Relaxed surfaces of ZnAl2GeN4 (Pmn21)

Miller indices refer to the conventional cell with roughly a = 6.3 Å, b = 5.4 Å, c = 5.1 Å. A slab's termination, or an adsorbate's site, needn't be the most stable one. Unless it was free, the lattice is the bulk crystal's, which may come from another functional.

A (010) slab (8 Al, 4 Ge, 16 N and 4 Zn atoms), relaxed in r2SCAN+rVV10:
32
Lattice="5.0889 0 0 0 6.307 0 0 0 23.009" pbc="T T F"
N 3.058 3.154 6.973
N 3.244 0 7.186
Zn 4.928 3.154 7.18
Ge 4.98 0 7.352
Al 2.583 1.639 7.815
Al 2.583 4.668 7.815
N 0.695 1.498 7.944
N 0.695 4.809 7.944
N 3.213 1.665 9.668
N 3.213 4.642 9.668
Al 0.002 1.584 9.757
Al 0.002 4.723 9.757
N 0.695 3.154 10.476
Ge 2.563 3.154 10.549
Zn 2.561 0 10.577
N 0.508 0 10.651
Zn 0.016 3.154 12.432
N 3.052 3.154 12.358
Ge 0.019 0 12.46
N 3.24 0 12.533
N 0.669 1.488 13.341
Al 2.547 1.57 13.251
Al 2.547 4.737 13.251
N 0.669 4.819 13.341
N 3.239 1.656 15.065
N 3.239 4.651 15.065
Al 0.039 1.514 15.194
Al 0.039 4.793 15.194
Ge 2.436 3.154 15.657
Zn 2.383 0 15.829
N 0.7 3.154 15.823
N 0.513 0 16.036

A (110) slab (12 Al, 6 Ge, 24 N and 6 Zn atoms), relaxed in r2SCAN+rVV10:
48
Lattice="5.0889 0 0 0 8.2987 0 0 0 25.5575" pbc="T T F"
N 0.545 7.72 7.016
Zn 2.442 7.576 7.13
N 3.231 5.831 7.345
Al 4.982 6.124 7.511
N 0.683 2.319 8.097
Ge 0.039 0.618 8.283
Al 2.455 2.277 8.289
N 3.251 0.648 8.416
N 0.69 5.213 8.906
Ge 2.552 5.291 8.936
Al 0.012 3.523 9.327
N 3.221 3.589 9.279
N 0.669 0.073 9.999
Al 2.554 8.226 10.059
N 3.044 6.431 10.358
Zn 0.012 6.495 10.403
Zn 2.546 2.927 11.115
N 0.499 2.956 11.096
N 3.212 1.034 11.44
Al 0.014 1.142 11.388
Al 2.552 5.865 12.091
N 0.665 5.819 12.195
Ge 0.002 4.109 12.463
N 3.227 4.171 12.551
N 0.683 0.443 13.007
Ge 2.546 0.505 13.095
N 3.21 7.094 13.362
Al 0.007 7.048 13.467
N 0.668 3.58 14.118
Al 2.558 3.472 14.169
Zn 0.001 1.687 14.443
N 3.043 1.658 14.462
Zn 2.557 6.418 15.155
N 0.5 6.482 15.199
Al 0.009 4.686 15.498
N 3.214 4.541 15.559
Al 2.557 1.091 16.23
N 0.677 1.025 16.279
Ge 0.007 7.622 16.621
N 3.234 7.7 16.652
N 0.707 3.966 17.142
Al 5 2.337 17.269
Ge 2.583 3.996 17.275
N 3.227 2.295 17.461
Al 2.437 6.789 18.046
N 0.686 7.081 18.213
Zn 4.987 5.337 18.427
N 3.089 5.192 18.542

A (230) slab (28 Al, 14 Ge, 56 N and 14 Zn atoms), relaxed in r2SCAN+rVV10:
112
Lattice="5.0889 0 0 0 21.7799 0 0 0 24.8798" pbc="T T F"
N 3.22 3.14 6.983
N 0.541 5.058 7.032
N 0.67 21.319 7.035
Zn 2.439 4.904 7.12
N 3.244 19.597 7.072
Al 4.969 3.407 7.206
Al 2.453 21.207 7.241
Ge 4.99 19.722 7.254
N 3.204 0.561 8.438
N 0.682 2.232 8.391
Ge 2.544 2.308 8.442
Al 5.081 0.522 8.518
Ge 0.037 5.994 8.507
N 3.241 11.28 8.536
N 3.075 16.747 8.495
Al 2.583 18.456 8.477
N 0.69 18.686 8.484
N 3.248 5.992 8.638
N 0.687 7.688 8.646
N 0.567 13.199 8.591
Zn 2.478 13.07 8.674
Zn 4.952 16.8 8.694
Al 2.461 7.629 8.819
Al 4.994 11.541 8.759
N 3.229 8.719 10.039
N 0.702 10.381 9.96
Ge 2.563 10.474 10.008
Al 2.58 15.873 10.009
N 3.035 3.146 10.057
Zn 0.004 3.214 10.127
Al 2.549 4.977 10.114
N 0.664 5.118 10.086
Al 0.02 8.657 10.079
Ge 0.033 14.085 10.087
N 3.201 19.412 10.071
Al 5.086 19.508 10.117
Zn 2.544 21.307 10.138
N 0.487 21.357 10.102
N 3.26 14.132 10.204
N 0.698 15.818 10.182
N 0.691 18.515 11.522
N 3.057 11.31 11.615
N 0.691 13.269 11.648
N 3.221 16.826 11.577
Ge 2.563 18.54 11.605
Ge 5.083 0.454 11.682
N 0.657 2.187 11.742
Al 2.545 2.255 11.651
N 3.209 5.793 11.684
Al 0.013 5.922 11.653
N 0.501 7.747 11.711
Zn 2.549 7.738 11.706
Zn 0.021 11.364 11.686
Al 2.574 13.154 11.661
Al 0.017 16.742 11.672
N 3.22 0.505 11.771
N 3.201 3.224 13.138
N 0.675 4.906 13.109
Al 0 3.156 13.229
Ge 2.539 4.957 13.198
Al 2.561 10.448 13.207
N 3.235 13.922 13.232
Al 0.03 14.037 13.218
Zn 2.565 15.827 13.194
N 3.046 19.444 13.169
Zn 0.004 19.453 13.174
Al 2.557 21.269 13.227
N 0.665 21.398 13.196
Ge 0.019 8.651 13.274
N 0.677 10.365 13.303
N 0.513 15.881 13.265
N 3.235 8.676 13.358
Zn 5.088 5.884 14.742
N 3.243 11.372 14.698
N 0.716 13.059 14.676
N 3.208 0.292 14.793
Al 0.005 0.434 14.765
Zn 2.548 2.197 14.753
N 0.491 2.265 14.823
N 3.032 5.834 14.777
Al 2.541 7.683 14.763
N 0.656 7.779 14.808
Ge 2.578 13.106 14.793
N 0.685 18.472 14.841
Al 2.564 18.534 14.801
Al 0.036 11.318 14.87
Ge 0.018 16.717 14.872
N 3.246 16.81 14.92
Al 2.449 15.649 16.121
Al 5.005 19.562 16.061
Zn 2.408 10.39 16.186
Zn 5.022 14.121 16.206
N 3.231 19.503 16.234
N 0.704 21.199 16.242
N 3.112 13.992 16.289
N 0.697 15.911 16.344
Ge 0 3.102 16.438
N 0.659 4.849 16.442
Al 2.536 4.889 16.362
N 3.234 8.505 16.395
Al 0.039 8.734 16.402
N 0.53 10.444 16.385
Ge 2.582 21.197 16.373
N 3.226 3.178 16.489
Al 4.997 5.983 17.639
Ge 2.445 7.469 17.626
Al 2.424 2.004 17.673
N 3.086 0.353 17.848
Zn 4.984 0.507 17.76
N 3.215 5.872 17.845
N 0.699 7.593 17.808
N 0.676 2.271 17.897

A (120) slab (20 Al, 10 Ge, 40 N and 10 Zn atoms), relaxed in r2SCAN+rVV10:
80
Lattice="5.0889 0 0 0 13.7187 0 0 0 25.8667" pbc="T T F"
N 3.246 11.988 7.049
Ge 4.993 12.095 7.242
N 0.675 13.702 7.195
Al 2.459 13.578 7.389
N 3.226 3.591 7.553
Al 4.977 3.824 7.804
N 0.559 5.48 7.849
Zn 2.469 5.355 7.915
N 3.072 8.989 8.15
Al 2.584 10.698 8.313
N 0.69 10.92 8.347
Zn 4.952 9.041 8.356
N 3.208 0.855 8.7
Al 5.085 0.807 8.778
N 0.688 2.517 8.848
Ge 2.552 2.6 8.909
Ge 0.024 6.185 9.438
N 3.252 6.206 9.57
Al 2.576 7.967 9.565
N 0.694 7.883 9.731
N 3.203 11.464 10
Al 0 11.564 10.066
N 0.49 13.398 10.24
Zn 2.547 13.354 10.269
N 3.039 3.235 10.615
Zn 0.004 3.286 10.69
Al 2.559 5.064 10.888
N 0.674 5.177 10.898
N 3.219 8.726 11.226
Al 0.015 8.649 11.308
N 0.691 10.413 11.347
Ge 2.561 10.439 11.427
Ge 5.087 0.373 11.912
N 3.224 0.412 11.998
Al 2.549 2.166 12.09
N 0.661 2.084 12.177
Al 0.013 5.773 12.539
N 3.216 5.652 12.559
Zn 2.557 7.571 12.726
N 0.509 7.58 12.796
Zn 0.013 11.168 13.14
N 3.053 11.159 13.071
Al 2.557 12.966 13.328
N 0.672 13.087 13.308
N 3.205 2.936 13.69
Al 0.004 2.854 13.777
N 0.68 4.608 13.869
Ge 2.543 4.647 13.954
Ge 0.016 8.3 14.44
N 3.236 8.326 14.52
N 0.675 10.012 14.64
Al 2.559 10.09 14.558
N 3.219 13.562 14.969
Al 0.015 13.675 14.979
Zn 2.549 1.734 15.177
N 0.494 1.785 15.251
N 3.035 5.341 15.627
Zn 0.003 5.385 15.598
Al 2.544 7.174 15.8
N 0.659 7.274 15.866
N 3.238 10.855 16.135
Al 0.032 10.771 16.302
N 0.708 12.532 16.296
Ge 2.568 12.554 16.429
Ge 0.007 2.42 16.958
N 3.232 2.503 17.019
Al 2.54 4.213 17.089
N 0.664 4.165 17.166
N 3.234 7.819 17.52
Zn 2.407 9.697 17.511
Al 0.04 8.04 17.554
N 0.527 9.75 17.717
N 3.104 13.259 18.017
Zn 5.014 13.384 17.952
Al 2.433 1.196 18.063
N 0.681 1.429 18.314
Al 5.003 5.161 18.477
Ge 2.449 6.643 18.625
N 3.219 5.036 18.671
N 0.702 6.751 18.818

A (210) slab (16 Al, 8 Ge, 32 N and 8 Zn atoms), relaxed in r2SCAN+rVV10:
64
Lattice="5.0889 0 0 0 12.4955 0 0 0 23.1513" pbc="T T F"
N 0.689 4.042 6.931
N 0.667 0.705 7.04
N 0.54 7.094 7.111
N 0.673 10.154 7.16
Ge 2.369 0.79 7.319
Al 2.399 3.932 7.27
Zn 2.432 7.042 7.255
Al 2.437 10.169 7.333
Zn 0.013 2.437 7.74
Al 0.044 5.481 7.829
N 3.236 11.757 7.759
N 3.092 2.328 7.939
Ge 0.043 8.603 7.918
Al 0.02 11.71 7.874
N 3.245 5.399 8
N 3.254 8.709 8.031
N 0.693 5.365 9.688
N 0.676 8.691 9.714
Al 2.552 2.362 9.814
Ge 2.544 5.45 9.762
Al 2.551 8.574 9.812
N 0.49 11.746 9.761
Zn 2.526 11.712 9.841
N 0.679 2.33 9.86
Ge 0.012 0.813 10.647
Al 0.029 3.909 10.641
N 3.23 3.925 10.559
Zn 0.03 7.014 10.641
N 3.231 0.876 10.725
N 3.067 6.983 10.663
Al 0.014 10.146 10.656
N 3.213 10.071 10.748
N 0.668 0.832 12.404
N 0.686 10.028 12.426
Al 2.558 0.758 12.495
N 0.522 3.921 12.489
Zn 2.574 3.89 12.51
Al 2.574 6.994 12.51
Ge 2.556 10.091 12.504
N 0.686 6.979 12.592
Al 0.006 2.33 13.34
Al 0.007 8.542 13.337
N 3.224 8.574 13.291
Zn 5.07 11.687 13.31
N 3.22 2.213 13.438
Ge 0 5.454 13.389
N 3.035 11.653 13.39
N 3.237 5.539 13.463
N 0.71 2.195 15.12
Ge 2.587 2.301 15.233
N 0.7 5.505 15.151
N 0.547 8.575 15.213
Al 2.588 5.423 15.322
Al 2.564 11.689 15.277
Zn 2.557 8.466 15.412
N 0.691 11.642 15.392
Al 4.981 0.735 15.818
Ge 4.913 10.113 15.832
Zn 4.977 3.862 15.896
Al 4.944 6.972 15.881
N 3.218 0.75 15.991
N 3.084 3.81 16.041
N 3.212 10.199 16.111
N 3.233 6.862 16.22

A (100) slab (8 Al, 4 Ge, 16 N and 4 Zn atoms), relaxed in r2SCAN+rVV10 with the first 16 atoms held:
32
Lattice="5.0889 0 0 0 5.3935 0 0 0 25.0789" pbc="T T F"
N 3.205 3.558 10.124
Al 2.547 1.795 10.223
Al 0.002 3.598 10.228
N 0.661 1.836 10.327
Ge 5.084 0.93 11.802
N 3.221 1.031 11.802
N 0.495 4.534 11.802
Zn 2.546 4.492 11.802
N 0.661 1.836 13.277
Al 2.547 1.795 13.381
Al 0.002 3.598 13.376
N 3.205 3.558 13.48
Zn 0.002 0.901 14.955
N 3.04 0.859 14.955
N 0.676 4.363 14.955
Ge 2.539 4.463 14.955
N 0.679 1.795 6.898
Al 2.409 1.917 7.242
N 3.231 3.546 7.164
Al 5.02 3.359 7.267
Zn 0.017 0.88 8.552
N 3.053 0.852 8.636
N 0.684 4.362 8.639
Ge 2.552 4.461 8.614
N 3.219 3.558 16.435
Al 2.566 1.812 16.564
Al 0.007 3.592 16.572
N 0.69 1.856 16.669
Ge 4.964 0.742 17.871
Zn 2.457 4.622 17.981
N 3.243 1 18.074
N 0.551 4.518 18.085

A (010) slab (12 Al, 6 Ge, 24 N and 6 Zn atoms), relaxed in r2SCAN+rVV10 with the first 22 atoms held:
48
Lattice="5.0889 0 0 0 6.307 0 0 0 28.4025" pbc="T T F"
N 0.495 0 10.646
Zn 2.546 0 10.603
Ge 2.539 3.154 10.574
Ge 5.084 0 12.435
Zn 0.002 3.154 12.406
N 3.04 3.154 12.363
N 3.221 0 12.535
N 0.661 1.475 13.34
Al 2.547 1.579 13.3
Al 2.547 4.728 13.3
N 0.661 4.832 13.34
Al 0.002 1.574 15.103
N 3.205 1.678 15.062
N 3.205 4.629 15.062
Al 0.002 4.733 15.103
N 0.676 3.154 15.867
N 0.495 0 16.039
Zn 2.546 0 15.997
Ge 2.539 3.154 15.968
Ge 5.084 0 17.828
Zn 0.002 3.154 17.799
N 3.04 3.154 17.757
N 3.036 3.154 6.982
N 3.222 0 7.195
Zn 4.906 3.154 7.181
Ge 4.958 0 7.354
Al 2.563 1.64 7.827
Al 2.563 4.667 7.827
N 0.672 1.498 7.947
N 0.672 4.809 7.947
N 3.188 1.667 9.678
N 3.188 4.64 9.678
Al 5.065 1.585 9.754
Al 5.065 4.722 9.754
N 0.672 3.154 10.481
N 3.216 0 17.922
Al 2.521 1.569 18.648
Al 2.521 4.738 18.648
N 0.644 1.486 18.724
N 0.644 4.821 18.724
N 3.217 1.655 20.456
N 3.217 4.652 20.456
Al 0.018 1.513 20.575
Al 0.018 4.794 20.575
Ge 2.414 3.154 21.048
Zn 2.362 0 21.222
N 0.677 3.154 21.207
N 0.491 0 21.421

A (110) slab (20 Al, 10 Ge, 40 N and 10 Zn atoms), relaxed in r2SCAN+rVV10 with the first 32 atoms held:
80
Lattice="5.0889 0 0 0 8.2987 0 0 0 33.7556" pbc="T T F"
N 0.676 0.439 13.02
Ge 2.539 0.504 13.096
N 3.205 7.093 13.367
Al 0.002 7.04 13.465
Al 2.547 3.472 14.145
N 0.661 3.577 14.108
Zn 0.002 1.694 14.488
N 3.04 1.667 14.456
Zn 2.546 6.425 15.168
N 0.495 6.452 15.2
N 3.205 4.542 15.548
Al 0.002 4.647 15.512
Al 2.547 1.079 16.191
N 0.661 1.026 16.29
Ge 5.084 7.615 16.56
N 3.221 7.68 16.636
N 0.676 3.944 17.119
Ge 2.539 4.009 17.195
N 3.205 2.3 17.466
Al 0.002 2.247 17.565
Al 2.547 6.977 18.244
N 0.661 7.083 18.207
Zn 0.002 5.2 18.587
N 3.04 5.172 18.555
Zn 2.546 1.632 19.267
N 0.495 1.659 19.299
N 3.205 8.047 19.648
Al 0.002 8.153 19.611
Al 2.547 4.584 20.29
N 0.661 4.532 20.389
Ge 5.084 2.822 20.659
N 3.221 2.887 20.735
N 0.541 7.72 7.02
Zn 2.439 7.575 7.133
N 3.227 5.83 7.344
Al 4.977 6.123 7.512
N 0.678 2.318 8.095
Ge 0.035 0.618 8.287
Al 2.451 2.276 8.287
N 3.247 0.648 8.417
N 0.686 5.211 8.907
Ge 2.547 5.291 8.936
Al 0.008 3.521 9.326
N 3.217 3.588 9.277
N 0.665 0.074 10.004
Al 2.549 8.228 10.061
N 3.04 6.432 10.357
Zn 0.008 6.496 10.402
Zn 2.541 2.925 11.11
N 0.494 2.952 11.094
N 3.208 1.034 11.443
Al 0.01 1.139 11.399
Al 2.547 5.87 12.09
N 0.661 5.817 12.193
Ge 5.086 4.108 12.458
N 3.223 4.175 12.542
N 0.679 7.45 21.214
Ge 2.542 7.517 21.298
N 3.205 5.807 21.563
Al 0.002 5.755 21.666
N 0.663 2.292 22.313
Al 2.555 2.187 22.356
Zn 5.085 0.401 22.645
N 3.038 0.374 22.662
Zn 2.553 5.129 23.353
N 0.496 5.192 23.399
Al 0.005 3.397 23.695
N 3.209 3.252 23.752
Al 2.552 8.103 24.429
N 0.673 8.037 24.478
Ge 0.003 6.334 24.819
N 3.23 6.413 24.849
N 0.703 2.678 25.338
Al 4.996 1.05 25.469
Ge 2.579 2.708 25.469
N 3.223 1.008 25.66
Al 2.433 5.502 26.243
N 0.682 5.795 26.411
Zn 4.984 4.049 26.623
N 3.086 3.905 26.735
